Relaxed surfaces of RbZn13 (Fm-3c)

Miller indices refer to the conventional cell with roughly a = 12.3 Å. A slab's termination, or an adsorbate's site, needn't be the most stable one. Unless it was free, the lattice is the bulk crystal's, which may come from another functional.

A (100) slab (4 Rb and 52 Zn atoms), relaxed in r2SCAN:
56
Lattice="8.6338 0 0 0 8.6338 0 0 0 28.11" pbc="T T F"
Rb 4.317 0 7.527
Zn 0.915 0.906 8.958
Zn 5.222 3.402 8.958
Zn 3.411 5.232 8.958
Zn 7.719 7.728 8.958
Zn 7.055 1.607 9.482
Zn 2.71 2.738 9.482
Zn 5.924 5.896 9.482
Zn 1.579 7.027 9.482
Zn 2.598 0.509 10.986
Zn 4.826 1.719 10.986
Zn 0.501 2.601 10.953
Zn 6.918 3.815 10.953
Zn 1.716 4.818 10.953
Zn 8.132 6.033 10.953
Zn 3.807 6.915 10.986
Zn 6.036 8.124 10.986
Zn 0 0 11.165
Zn 4.317 4.317 11.165
Zn 7.065 1.572 12.418
Zn 2.745 2.748 12.418
Zn 5.889 5.886 12.418
Zn 1.569 7.062 12.418
Zn 1.042 1.05 13.233
Zn 5.367 3.275 13.233
Zn 3.267 5.359 13.233
Zn 7.592 7.584 13.233
Rb 0 4.317 14.043
Rb 4.317 0 14.067
Zn 7.584 1.042 14.877
Zn 3.275 3.267 14.877
Zn 5.359 5.367 14.877
Zn 1.05 7.592 14.877
Zn 1.572 1.569 15.692
Zn 5.886 2.745 15.692
Zn 2.748 5.889 15.692
Zn 7.062 7.065 15.692
Zn 0 0 16.945
Zn 4.317 4.317 16.945
Zn 8.124 2.598 17.124
Zn 1.719 3.807 17.124
Zn 6.915 4.826 17.124
Zn 0.509 6.036 17.124
Zn 6.033 0.501 17.157
Zn 3.815 1.716 17.157
Zn 4.818 6.918 17.157
Zn 2.601 8.132 17.157
Zn 1.607 1.579 18.628
Zn 5.896 2.71 18.628
Zn 2.738 5.924 18.628
Zn 7.027 7.055 18.628
Zn 7.728 0.915 19.152
Zn 3.402 3.411 19.152
Zn 5.232 5.222 19.152
Zn 0.906 7.719 19.152
Rb 0 4.317 20.583

A (211) slab (10 Rb and 130 Zn atoms), relaxed in r2SCAN:
140
Lattice="8.6338 0 0 0 21.1483 0 0 0 28.2689" pbc="T T F"
Zn 7.781 2.146 8.289
Zn 0.853 12.72 8.289
Rb 8.593 5.513 8.381
Rb 0.041 16.088 8.381
Zn 3.873 9.15 8.577
Zn 4.76 19.724 8.577
Zn 1.581 2.054 8.813
Zn 8.622 10.456 8.795
Zn 7.053 12.628 8.813
Zn 0.012 21.03 8.795
Zn 6.149 10.1 8.938
Zn 2.484 20.674 8.938
Zn 3.296 6.643 9.145
Zn 5.337 17.217 9.145
Zn 3.211 4.005 9.225
Zn 5.773 7.603 9.215
Zn 5.422 14.579 9.225
Zn 2.861 18.177 9.215
Zn 1.625 8.585 9.45
Zn 7.009 19.16 9.45
Zn 6.149 0.481 9.464
Zn 5.804 3.084 9.463
Zn 2.484 11.055 9.464
Zn 2.83 13.658 9.463
Zn 3.814 1.424 9.991
Zn 4.82 11.998 9.991
Zn 5.274 5.459 10.281
Zn 7.8 8.584 10.329
Zn 3.36 16.033 10.281
Zn 0.833 19.158 10.329
Zn 8.118 2.112 10.839
Zn 0.515 12.686 10.839
Zn 1.504 0.479 11.222
Zn 7.129 11.053 11.222
Zn 1.732 3.066 11.345
Zn 6.902 13.64 11.345
Zn 2.704 5.545 11.397
Zn 5.93 16.119 11.397
Zn 4.293 3.464 11.589
Zn 1.01 10.162 11.552
Zn 4.341 14.038 11.589
Zn 7.624 20.737 11.552
Zn 1.04 7.441 11.727
Zn 7.593 18.015 11.727
Rb 4.314 8.836 11.773
Rb 4.32 19.41 11.773
Zn 5.86 1.421 11.939
Zn 6.837 4.014 11.881
Zn 7.077 6.638 11.866
Zn 2.774 11.996 11.939
Zn 1.797 14.588 11.881
Zn 1.557 17.213 11.866
Zn 0.464 4.938 12.576
Zn 8.17 15.513 12.576
Zn 3.282 1.407 12.839
Zn 5.352 11.981 12.839
Zn 7.63 9.152 12.949
Zn 1.004 19.726 12.949
Zn 4.855 5.617 13.05
Zn 3.778 16.191 13.05
Zn 2.742 3.951 13.704
Zn 5.892 14.525 13.704
Zn 2.576 6.606 13.864
Zn 1.565 9.121 13.902
Zn 6.057 17.18 13.864
Zn 7.069 19.695 13.902
Zn 5.332 3.091 13.987
Zn 3.302 13.665 13.987
Rb 8.611 1.762 14.134
Zn 0 7.049 14.134
Rb 0.022 12.337 14.134
Zn 0 17.624 14.134
Zn 5.332 0.434 14.282
Zn 3.302 11.008 14.282
Zn 7.069 4.978 14.366
Zn 6.057 7.493 14.405
Zn 1.565 15.552 14.366
Zn 2.576 18.068 14.405
Zn 5.892 10.148 14.565
Zn 2.742 20.722 14.565
Zn 3.778 8.482 15.219
Zn 4.855 19.056 15.219
Zn 1.004 4.947 15.32
Zn 7.63 15.521 15.32
Zn 3.282 2.118 15.43
Zn 5.352 12.692 15.43
Zn 8.17 9.161 15.693
Zn 0.464 19.735 15.693
Zn 5.86 2.103 16.33
Zn 2.774 12.677 16.33
Zn 1.557 7.461 16.403
Zn 1.797 10.085 16.388
Zn 7.077 18.035 16.403
Zn 6.837 20.659 16.388
Rb 4.32 5.263 16.496
Zn 7.593 6.658 16.542
Rb 4.314 15.837 16.496
Zn 1.04 17.232 16.542
Zn 4.293 0.06 16.68
Zn 7.624 3.936 16.717
Zn 4.341 10.635 16.68
Zn 1.01 14.511 16.717
Zn 1.732 0.458 16.924
Zn 5.93 8.554 16.872
Zn 6.902 11.033 16.924
Zn 2.704 19.128 16.872
Zn 1.504 3.046 17.047
Zn 7.129 13.62 17.047
Zn 8.118 1.412 17.43
Zn 0.515 11.987 17.43
Zn 0.833 5.515 17.94
Zn 7.8 16.09 17.94
Zn 3.36 8.64 17.988
Zn 5.274 19.214 17.988
Zn 3.814 2.1 18.278
Zn 4.82 12.675 18.278
Zn 5.804 0.44 18.806
Zn 6.149 3.044 18.805
Zn 7.009 5.514 18.819
Zn 2.83 11.015 18.806
Zn 2.484 13.618 18.805
Zn 1.625 16.088 18.819
Zn 5.422 10.094 19.044
Zn 3.211 20.668 19.044
Zn 2.861 6.496 19.054
Zn 5.337 7.456 19.123
Zn 5.773 17.071 19.054
Zn 3.296 18.03 19.123
Zn 2.484 3.999 19.331
Zn 6.149 14.573 19.331
Zn 1.581 1.471 19.456
Zn 0.012 3.643 19.474
Zn 7.053 12.045 19.456
Zn 8.622 14.217 19.474
Zn 4.76 4.949 19.692
Zn 3.873 15.523 19.692
Rb 0.041 8.585 19.888
Rb 8.593 19.16 19.888
Zn 7.781 1.379 19.98
Zn 0.853 11.953 19.98

A (110) slab (6 Rb and 78 Zn atoms), relaxed in r2SCAN:
84
Lattice="8.6338 0 0 0 12.21 0 0 0 28.8507" pbc="T T F"
Rb 4.31 9.161 7.494
Zn 0.078 6.12 8.022
Zn 2.449 6.112 8.626
Zn 6.266 12.185 8.714
Zn 0.97 8.349 9.045
Zn 7.697 2.222 9.147
Zn 0.961 3.878 9.057
Zn 7.705 9.997 9.103
Zn 7.053 4.752 9.379
Zn 7.061 7.461 9.405
Zn 1.54 10.86 9.445
Zn 1.533 1.363 9.455
Zn 3.741 0.014 9.585
Zn 4.835 6.098 9.61
Zn 8.142 12.196 10.493
Zn 5.803 1.477 10.696
Zn 2.786 4.634 10.693
Zn 0.514 6.13 10.728
Zn 2.771 7.574 10.732
Zn 5.829 10.721 10.744
Zn 5.338 3.916 11.138
Zn 3.3 2.204 11.171
Zn 5.327 8.284 11.167
Zn 3.302 10.008 11.191
Zn 6.85 6.101 11.722
Zn 1.741 12.204 11.765
Zn 4.273 0.003 12.23
Zn 4.333 6.096 12.243
Rb 8.632 3.049 12.263
Rb 8.632 9.162 12.259
Zn 6.865 0.002 12.779
Zn 1.825 6.101 12.888
Zn 5.324 2.201 13.269
Zn 3.317 3.903 13.291
Zn 3.319 8.301 13.306
Zn 5.322 10.006 13.29
Zn 2.742 1.461 13.815
Zn 5.88 4.639 13.784
Zn 5.88 7.56 13.784
Zn 2.749 10.752 13.823
Zn 0.507 0.002 14.02
Zn 8.129 6.101 13.981
Zn 4.824 0.002 14.831
Zn 3.813 6.101 14.87
Zn 7.059 1.461 15.035
Zn 7.066 10.752 15.027
Zn 1.563 4.639 15.067
Zn 1.563 7.56 15.067
Zn 7.635 8.301 15.545
Zn 1.007 2.201 15.581
Zn 7.634 3.903 15.56
Zn 1.005 10.006 15.56
Zn 6.142 6.101 15.963
Zn 2.548 0.002 16.072
Zn 8.59 0.003 16.621
Rb 4.316 3.049 16.588
Zn 0.016 6.096 16.607
Rb 4.315 9.162 16.591
Zn 2.533 6.101 17.128
Zn 6.058 12.204 17.086
Zn 7.617 2.204 17.679
Zn 1.022 3.916 17.713
Zn 1.01 8.284 17.683
Zn 7.619 10.008 17.659
Zn 4.831 6.13 18.123
Zn 7.088 7.574 18.119
Zn 1.512 10.721 18.106
Zn 1.486 1.477 18.154
Zn 7.102 4.634 18.157
Zn 3.825 12.196 18.358
Zn 0.518 6.098 19.241
Zn 8.057 0.014 19.266
Zn 5.85 1.363 19.396
Zn 2.744 7.461 19.445
Zn 5.857 10.86 19.406
Zn 2.736 4.752 19.472
Zn 3.381 2.222 19.704
Zn 3.388 9.997 19.747
Zn 5.278 3.878 19.793
Zn 5.287 8.349 19.806
Zn 1.949 12.185 20.136
Zn 6.766 6.112 20.224
Zn 4.395 6.12 20.828
Rb 8.627 9.161 21.357

A (111) slab (8 Rb and 104 Zn atoms), relaxed in r2SCAN:
112
Lattice="8.6338 0 0 0 14.9541 0 0 0 29.9989" pbc="T T F"
Rb 4.317 7.478 7.56
Zn 3.883 3.911 8.72
Zn 7.615 8.877 8.733
Zn 1.457 9.649 8.734
Zn 3.278 1.375 8.774
Zn 5.802 2.136 8.774
Zn 8.184 11.437 8.781
Zn 1.594 3.075 9.329
Zn 6.177 4.579 9.291
Zn 0.003 4.998 9.294
Zn 0.885 7.333 9.302
Zn 5.896 10.53 9.306
Zn 1.861 12.039 9.341
Zn 4.314 12.448 9.296
Zn 5.171 14.78 9.334
Zn 7.811 2.719 10.14
Zn 2.411 5.418 10.117
Zn 7.069 6.86 10.124
Zn 3.485 10.158 10.129
Zn 2.747 14.304 10.146
Zn 6.688 12.88 10.158
Zn 7.103 0.393 10.941
Zn 1.099 1.128 10.941
Zn 0.416 13.439 10.947
Zn 4.769 5.946 11.009
Zn 2.779 7.852 11.009
Zn 5.418 8.627 11.014
Rb 4.314 2.485 11.625
Rb 0.003 9.975 11.63
Zn 0.99 3.807 11.839
Zn 7.102 4.722 11.825
Zn 0.529 6.443 11.818
Zn 5.311 11.266 11.834
Zn 2.8 12.191 11.845
Zn 4.851 13.906 11.86
Zn 7.632 2.404 12.808
Zn 2.74 5.409 12.807
Zn 6.9 7.147 12.811
Zn 3.316 9.874 12.817
Zn 7.054 12.885 12.82
Zn 2.579 14.617 12.814
Zn 8.633 0.002 13.087
Zn 4.318 7.475 13.133
Zn 1.569 2.05 13.641
Zn 5.309 5.087 13.65
Zn 1.752 7.811 13.645
Zn 0.987 12.573 13.647
Zn 6.076 0.337 13.655
Zn 5.89 9.529 13.655
Zn 3.8 1.012 14.702
Zn 5.856 2.782 14.698
Zn 3.294 3.678 14.696
Zn 8.116 8.487 14.69
Zn 1.546 10.264 14.692
Zn 7.61 11.16 14.697
Rb 8.633 4.989 14.991
Rb 4.316 12.458 15.008
Zn 8.117 1.48 15.297
Zn 3.293 6.287 15.302
Zn 5.863 7.183 15.307
Zn 3.799 8.96 15.309
Zn 7.611 13.769 15.303
Zn 1.539 14.665 15.301
Zn 1.759 2.156 16.344
Zn 1.573 7.917 16.344
Zn 0.992 12.359 16.349
Zn 5.885 0.443 16.357
Zn 5.304 4.873 16.352
Zn 6.069 9.635 16.354
Zn 4.316 2.491 16.912
Zn 0.001 9.971 16.866
Zn 3.315 0.089 17.191
Zn 6.896 2.83 17.185
Zn 2.737 4.562 17.178
Zn 7.632 7.572 17.182
Zn 2.583 10.3 17.188
Zn 7.057 12.038 17.192
Zn 0.534 3.541 18.139
Zn 7.116 5.256 18.154
Zn 0.994 6.181 18.165
Zn 4.846 11.003 18.181
Zn 2.786 12.724 18.174
Zn 5.307 13.64 18.16
Rb 8.63 0.008 18.374
Rb 4.32 7.471 18.369
Zn 1.101 8.819 18.985
Zn 7.096 9.594 18.99
Zn 0.452 11.501 18.99
Zn 5.416 1.364 19.058
Zn 2.786 2.099 19.058
Zn 4.733 4.007 19.052
Zn 2.371 4.567 19.841
Zn 7.064 3.142 19.853
Zn 7.802 7.288 19.87
Zn 2.752 10.587 19.874
Zn 6.728 12.028 19.882
Zn 3.495 14.728 19.859
Zn 0.854 2.667 20.665
Zn 8.63 4.999 20.703
Zn 6.178 5.407 20.658
Zn 1.579 6.917 20.693
Zn 5.202 10.113 20.696
Zn 4.32 12.448 20.705
Zn 1.86 12.867 20.708
Zn 5.911 14.371 20.67
Zn 1.485 0.356 21.225
Zn 7.594 1.118 21.224
Zn 3.867 6.009 21.218
Zn 5.774 7.797 21.265
Zn 3.298 8.569 21.266
Zn 8.2 13.535 21.279
Rb 0 9.969 22.439

A (210) slab (8 Rb and 104 Zn atoms), relaxed in r2SCAN with the first 44 atoms held:
112
Lattice="12.21 0 0 -6.105 13.6512 0 0 0 26.6784" pbc="T T F"
Zn 0 2.852 11.307
Zn 6.105 9.607 11.449
Zn -2.193 6.754 11.64
Zn 2.193 6.754 11.64
Zn -4.658 11.902 11.763
Zn 4.658 11.902 11.763
Zn 4.658 7.422 11.974
Zn 7.552 7.422 11.974
Zn 6.105 3.186 12.308
Zn 3.912 4.814 12.287
Zn 8.298 4.814 12.287
Rb 3.052 1.365 12.359
Rb 9.157 1.365 12.359
Zn -2.193 11.568 12.43
Zn 2.193 11.568 12.43
Zn 0 13.195 12.409
Zn -1.447 8.96 12.743
Zn 1.447 8.96 12.743
Zn -1.447 4.48 12.955
Zn 1.447 4.48 12.955
Zn -3.912 9.627 13.077
Zn 3.912 9.627 13.077
Zn 0 6.775 13.268
Zn 6.105 13.529 13.41
Zn 6.105 5.774 13.602
Zn 0 10.921 13.724
Zn 6.105 10.921 13.724
Zn 0 2.417 13.846
Zn 6.105 8.313 14.037
Zn 6.105 1.416 14.18
Zn -3.912 12.215 14.371
Zn 3.912 12.215 14.371
Zn 4.658 3.711 14.493
Zn 7.552 3.711 14.493
Zn -1.447 12.882 14.704
Zn 1.447 12.882 14.704
Zn 0 8.647 15.038
Zn -2.193 10.274 15.018
Zn 2.193 10.274 15.018
Zn 0 5.005 15.14
Rb -3.052 6.826 15.089
Rb 3.052 6.826 15.089
Zn 2.193 3.377 15.16
Zn 10.017 3.377 15.16
Zn 6.105 2.468 8.193
Zn 0 13.61 8.169
Zn 6.105 13.617 8.29
Zn 0 8.655 8.391
Zn 0 11.1 8.511
Zn 6.105 5.157 8.572
Zn 0 4.128 8.762
Rb -3.264 9.623 8.866
Rb 3.264 9.623 8.866
Zn 3.89 1.252 8.995
Zn 8.32 1.252 8.995
Zn -1.314 6.39 9.043
Zn 1.314 6.39 9.043
Zn 1.367 1.953 9.125
Zn 10.843 1.953 9.125
Zn 3.848 6.113 9.611
Zn 8.362 6.113 9.611
Zn -3.905 13.129 9.584
Zn 3.905 13.129 9.584
Zn 6.105 7.54 9.724
Zn 6.105 11.565 9.667
Zn 4.592 3.514 9.968
Zn 7.618 3.514 9.968
Zn -1.447 12.643 10.184
Zn 1.447 12.643 10.184
Zn 2.186 4.133 10.254
Zn 10.024 4.133 10.254
Zn 6.105 1.306 10.644
Zn 0 8.036 10.811
Zn 0 0.387 10.995
Zn 0 5.409 11.074
Zn 6.105 5.407 11.103
Zn 0 10.575 11.091
Zn 1.443 0.787 15.454
Zn 10.767 0.787 15.454
Zn 3.92 1.409 15.729
Zn 8.29 1.409 15.729
Zn 4.62 10 15.656
Zn 7.59 10 15.656
Zn 6.105 5.422 16.093
Zn 6.105 12.249 16.07
Zn 6.105 2.874 16.356
Zn 0 11.208 16.394
Zn 6.105 7.936 16.611
Zn 0 2.817 16.704
Zn 6.105 0.122 16.8
Zn 0 6.903 17.175
Zn 3.848 4.145 17.261
Zn 8.362 4.145 17.261
Zn -1.336 9.168 17.297
Zn 1.336 9.168 17.297
Zn -1.405 4.761 17.434
Zn 1.405 4.761 17.434
Zn 0 0.562 17.662
Zn 2.264 2.08 17.683
Zn 9.946 2.08 17.683
Zn -3.923 8.801 17.805
Zn 3.923 8.801 17.805
Zn 6.105 10.273 17.76
Zn -2.331 6.949 18.211
Zn 2.331 6.949 18.211
Zn 4.787 1.894 18.27
Zn 7.423 1.894 18.27
Zn 4.805 6.362 18.262
Zn 7.405 6.362 18.262
Rb -2.977 12.247 18.436
Rb 2.977 12.247 18.436
Zn 6.105 4.204 18.661

A (311) slab (6 Rb and 78 Zn atoms), relaxed in r2SCAN with the first 32 atoms held:
84
Lattice="8.6338 0 0 -4.3169 14.3175 0 0 0 26.7675" pbc="T T F"
Zn -1.023 13.006 11.29
Zn 1.55 0.584 11.358
Zn 4.844 4.18 11.455
Rb 4.317 11.714 11.631
Zn 0.528 4.931 11.808
Zn 5.867 8.527 11.904
Zn -1.023 10.422 11.973
Zn 7.611 0.743 12.258
Zn -1.744 6.031 12.327
Zn 1.55 9.627 12.423
Zn 4.317 6.508 12.552
Zn 7.083 3.389 12.681
Zn 1.744 6.985 12.777
Zn 1.023 12.273 12.845
Zn 1.023 2.593 13.131
Zn 2.766 4.489 13.199
Zn -0.528 8.085 13.295
Rb 4.317 1.302 13.472
Zn 3.789 8.836 13.649
Zn -1.55 12.432 13.745
Zn 1.023 0.01 13.814
Zn 5.34 4.648 14.099
Zn -2.573 9.936 14.168
Zn 2.766 13.532 14.264
Zn 0 10.413 14.393
Zn 5.867 7.294 14.521
Zn 2.573 10.89 14.618
Zn 7.611 1.86 14.686
Zn 3.294 6.498 14.971
Zn 1.55 8.393 15.04
Zn 4.844 11.99 15.136
Rb 0 5.206 15.313
Rb 4.352 3.958 7.544
Zn 6.015 0.581 8.432
Zn 7.716 2.527 8.476
Zn 4.834 11.568 8.493
Zn 0.05 12.971 8.603
Zn 2.492 12.428 8.73
Zn 1.566 1.786 8.812
Zn 3.646 7.522 8.773
Zn -2.349 13.578 9.026
Rb 0.014 7.795 9.126
Zn 2.918 9.969 9.102
Zn 0.945 4.268 9.226
Zn 5.452 9.165 9.419
Zn 8.275 0.101 9.456
Zn -1.529 11.116 9.468
Zn 3.785 0.967 9.815
Zn 7.094 4.582 10.033
Zn 5.461 6.528 10.13
Zn 2.749 5.698 10.434
Zn 0.931 11.15 10.366
Zn 5.963 2.137 10.512
Zn -0.011 2.523 10.833
Zn 2.66 3.063 10.879
Zn 1.541 13.807 10.893
Zn 3.232 8.376 11.103
Zn 0.555 12.664 15.54
Zn 1.658 2.059 15.556
Zn 3.397 3.924 15.655
Zn -1.091 8.551 15.844
Zn 5.893 3.111 16.05
Zn 0.028 0.113 16.097
Zn -1.602 13.849 16.092
Zn 5.956 0.426 16.461
Zn -1.544 11.23 16.523
Zn 5.264 5.786 16.584
Zn 1.177 10.379 16.826
Zn 2.796 12.337 16.923
Zn 3.822 1.634 17.141
Zn -0.328 2.516 17.478
Zn 2.805 5.804 17.473
Zn 1.162 7.757 17.52
Zn -3.351 12.662 17.689
Zn -1.378 6.948 17.831
Zn 2.002 3.344 17.909
Rb 4.342 9.142 17.925
Zn 1.604 0.821 18.122
Zn 6.827 4.495 18.217
Zn -0.632 9.403 18.166
Zn 4.391 3.952 18.349
Zn 7.735 0.077 18.443
Zn 0.537 5.353 18.449
Zn 6.042 2.021 18.493

A (531) slab (10 Rb and 130 Zn atoms), relaxed in r2SCAN with the first 59 atoms held:
140
Lattice="14.9541 0 0 -2.4924 14.745 0 0 0 27.3727" pbc="T T F"
Zn 9.969 9.268 11.622
Zn 3.978 13.601 11.589
Zn 12.878 1.156 11.71
Zn 1.007 4.936 11.656
Zn 7.589 10.373 11.733
Zn 7.172 1.325 11.802
Zn 5.096 3.099 11.787
Zn 3.692 5.371 11.893
Zn -1.293 12.842 11.947
Zn 12.046 10.836 11.985
Zn -0.286 7.226 12.132
Zn 2.797 11.006 12.078
Rb 7.477 13.902 12.138
Zn 10.976 13.277 12.184
Zn 4.699 0.681 12.582
Zn 7.477 3.792 12.654
Zn 10.255 6.902 12.727
Zn 1.486 9.051 13.125
Zn 0.286 0.357 13.177
Rb 4.985 8.426 13.17
Zn 9.665 11.322 13.231
Zn 0.416 11.492 13.323
Zn 11.262 2.213 13.416
Zn -1.2 9.486 13.362
Zn 9.858 4.484 13.522
Zn 7.782 6.258 13.506
Zn 2.076 6.427 13.599
Zn 4.873 11.956 13.576
Zn 13.947 2.648 13.653
Zn 8.484 8.727 13.72
Zn 2.492 13.06 13.686
Zn 5.401 4.947 13.774
Zn 0.112 14.164 13.797
Zn -0.305 5.117 13.866
Zn 12.573 6.891 13.851
Zn 8.677 1.889 14.011
Zn 11.169 9.162 13.957
Zn 4.569 14.628 14.049
Zn 12.766 0.052 14.142
Zn 5.991 2.324 14.248
Rb 2.492 2.949 14.202
Zn 7.191 11.017 14.195
Zn 12.176 4.473 14.646
Zn 0 7.583 14.718
Zn 2.778 10.694 14.791
Zn 7.763 4.149 15.241
Rb 12.462 12.217 15.234
Zn 8.963 12.843 15.189
Zn 4.68 0.369 15.295
Zn 10.386 0.539 15.387
Zn 6.277 13.278 15.426
Zn 3.785 6.004 15.48
Zn -0.112 1.002 15.64
Zn 2.381 8.276 15.586
Zn 0.305 10.049 15.57
Zn 6.47 6.439 15.716
Zn 9.553 10.219 15.663
Zn 12.462 2.106 15.75
Zn 1.007 12.519 15.784
Rb 5.107 0.722 8.386
Zn 2.843 3.417 8.365
Zn 4.913 10.968 8.547
Zn 7.719 13.983 8.921
Zn 1.465 1.464 9.062
Zn 0.425 3.881 9.205
Zn 13.673 1.948 9.3
Zn 2.493 5.69 9.315
Zn 12.852 7.55 9.257
Zn 8.73 9.383 9.338
Rb 0.18 10.077 9.268
Zn 7.269 11.48 9.306
Zn 5.35 13.372 9.379
Zn 4.852 4.425 9.454
Zn 11.379 9.734 9.513
Zn -0.502 13.64 9.531
Zn 8.567 1.128 9.639
Zn 0.049 6.405 9.619
Zn 10.107 14.058 9.611
Zn 11.174 1.493 9.731
Zn 6.193 9.083 9.738
Zn 3.061 12.092 9.715
Zn 12.178 12.201 9.73
Zn 4.547 7.097 10.037
Zn 10.233 7.344 9.956
Zn 7.213 3.39 10.06
Zn 3.621 9.445 10.199
Zn 9.652 11.659 10.337
Zn 12.382 14.703 10.392
Zn 2.78 3.101 10.931
Rb 12.345 4.631 10.85
Zn 8.956 5.306 10.969
Zn 2.144 7.515 11.12
Zn 6.305 5.657 11.217
Zn 7.836 7.683 11.167
Zn 5.331 11.321 11.244
Zn 1.303 13.12 11.243
Zn 9.546 2.735 11.363
Zn 2.374 0.645 11.481
Zn 0.35 2.429 11.498
Zn 12.331 8.207 11.648
Zn 10.098 3.169 15.725
Zn 7.122 8.955 15.879
Zn 5.105 10.728 15.882
Zn 12.871 8.652 15.991
Zn 1.173 5.698 16.149
Zn 3.672 13.002 16.123
Zn -0.394 3.701 16.167
Zn 2.166 0.079 16.272
Zn 5.337 3.853 16.26
Zn 13.47 6.078 16.409
Zn 4.695 8.274 16.434
Rb 10.082 6.738 16.522
Zn 7.586 11.405 16.995
Zn 10.27 14.487 16.995
Zn 3.799 1.915 17.178
Zn 0.267 7.977 17.304
Zn 12.201 4.019 17.424
Zn 2.936 4.276 17.353
Zn 1.279 2.309 17.583
Zn 7.754 13.922 17.627
Zn 1.799 14.104 17.637
Zn 11.256 9.885 17.66
Zn -1.086 10.238 17.737
Zn 9.863 12.093 17.724
Zn 7.431 4.959 17.754
Zn 5.509 12.459 17.818
Zn 11.06 1.645 17.867
Zn 2.622 6.94 17.912
Zn -0.385 12.81 17.97
Zn -2.258 14.645 18.036
Rb 7.286 1.284 18.095
Zn 13.737 1.985 18.056
Zn 9.579 3.814 18.123
Zn 4.989 5.682 18.059
Zn 8.774 9.397 18.085
Zn 7.053 7.483 18.17
Zn 6.016 9.915 18.31
Zn 12.236 12.148 18.454
Zn 4.631 7.962 18.998
Rb 2.371 10.678 18.957

A (110) slab (6 Rb and 78 Zn atoms), relaxed in r2SCAN with the first 28 atoms held:
84
Lattice="8.6338 0 0 0 12.21 0 0 0 28.3231" pbc="T T F"
Zn 4.317 0 12.267
Rb 0 3.052 12.267
Zn 4.317 6.105 12.267
Rb 0 9.157 12.267
Zn 6.89 0 12.794
Zn 1.744 6.105 12.794
Zn 5.34 2.193 13.29
Zn 3.294 3.912 13.29
Zn 3.294 8.298 13.29
Zn 5.34 10.017 13.29
Zn 2.766 1.447 13.817
Zn 5.867 4.658 13.817
Zn 5.867 7.552 13.817
Zn 2.766 10.763 13.817
Zn 0.528 0 14.01
Zn 8.106 6.105 14.01
Zn 4.844 0 14.84
Zn 3.789 6.105 14.84
Zn 7.083 1.447 15.033
Zn 1.55 4.658 15.033
Zn 1.55 7.552 15.033
Zn 7.083 10.763 15.033
Zn 1.023 2.193 15.561
Zn 7.611 3.912 15.561
Zn 7.611 8.298 15.561
Zn 1.023 10.017 15.561
Zn 2.573 0 16.056
Zn 6.06 6.105 16.056
Rb 4.317 3.052 7.519
Rb 4.317 9.157 7.519
Zn 8.575 0 7.975
Zn 0.059 6.105 7.975
Zn 6.19 0 8.607
Zn 2.443 6.105 8.607
Zn 7.685 2.224 9.039
Zn 0.948 3.881 9.039
Zn 0.948 8.329 9.039
Zn 7.685 9.986 9.039
Zn 1.566 1.368 9.41
Zn 7.068 4.737 9.41
Zn 7.068 7.473 9.41
Zn 1.566 10.842 9.41
Zn 3.802 0 9.622
Zn 4.832 6.105 9.622
Zn 8.139 0 10.66
Zn 5.866 1.471 10.707
Zn 2.767 4.634 10.707
Zn 0.495 6.105 10.66
Zn 2.767 7.576 10.707
Zn 5.866 10.739 10.707
Zn 3.314 2.184 11.165
Zn 5.32 3.921 11.165
Zn 5.32 8.289 11.165
Zn 3.314 10.026 11.165
Zn 1.784 0 11.732
Zn 6.85 6.105 11.732
Rb 4.317 3.052 16.578
Rb 4.317 9.157 16.578
Zn 8.617 0 16.653
Zn 0.017 6.105 16.653
Zn 6.052 0 17.088
Zn 2.582 6.105 17.088
Zn 7.619 2.176 17.662
Zn 1.015 3.929 17.662
Zn 1.015 8.281 17.662
Zn 7.619 10.034 17.662
Zn 1.507 1.52 18.116
Zn 7.126 4.585 18.116
Zn 7.126 7.625 18.116
Zn 1.507 10.69 18.116
Zn 3.832 0 18.388
Zn 4.802 6.105 18.388
Zn 8.054 0 19.312
Zn 0.58 6.105 19.312
Zn 5.868 1.334 19.431
Zn 2.766 4.771 19.431
Zn 2.766 7.439 19.431
Zn 5.868 10.876 19.431
Zn 3.378 2.235 19.694
Zn 5.255 3.87 19.694
Zn 5.255 8.34 19.694
Zn 3.378 9.975 19.694
Zn 1.902 0 20.072
Zn 6.732 6.105 20.072

A (100) slab (4 Rb and 52 Zn atoms), relaxed in r2SCAN with the first 18 atoms held:
56
Lattice="8.6338 0 0 0 8.6338 0 0 0 27.2501" pbc="T T F"
Zn 1.55 1.55 12.449
Zn 5.867 2.766 12.449
Zn 2.766 5.867 12.449
Zn 7.083 7.083 12.449
Zn 7.611 1.023 13.195
Zn 3.294 3.294 13.195
Zn 5.34 5.34 13.195
Zn 1.023 7.611 13.195
Rb 4.317 0 14.055
Rb 0 4.317 14.055
Zn 1.023 1.023 14.915
Zn 5.34 3.294 14.915
Zn 3.294 5.34 14.915
Zn 7.611 7.611 14.915
Zn 7.083 1.55 15.661
Zn 2.766 2.766 15.661
Zn 5.867 5.867 15.661
Zn 1.55 7.083 15.661
Rb 4.317 0 7.597
Rb 0 4.317 7.597
Zn 7.71 0.924 8.931
Zn 3.393 3.393 8.931
Zn 5.241 5.241 8.931
Zn 0.924 7.71 8.931
Zn 1.587 1.587 9.487
Zn 5.904 2.73 9.487
Zn 2.73 5.904 9.487
Zn 7.047 7.047 9.487
Zn 6.038 0.511 10.985
Zn 3.806 1.721 10.985
Zn 8.122 2.596 10.985
Zn 1.721 3.806 10.985
Zn 6.913 4.828 10.985
Zn 0.511 6.038 10.985
Zn 4.828 6.913 10.985
Zn 2.596 8.122 10.985
Zn 0 0 11.107
Zn 4.317 4.317 11.107
Zn 0 0 16.981
Zn 4.317 4.317 16.981
Zn 2.607 0.521 17.141
Zn 4.838 1.71 17.141
Zn 0.521 2.607 17.141
Zn 6.923 3.796 17.141
Zn 1.71 4.838 17.141
Zn 8.113 6.027 17.141
Zn 3.796 6.923 17.141
Zn 6.027 8.113 17.141
Zn 7.041 1.593 18.62
Zn 2.724 2.724 18.62
Zn 5.91 5.91 18.62
Zn 1.593 7.041 18.62
Zn 0.915 0.915 19.159
Zn 5.232 3.402 19.159
Zn 3.402 5.232 19.159
Zn 7.719 7.719 19.159
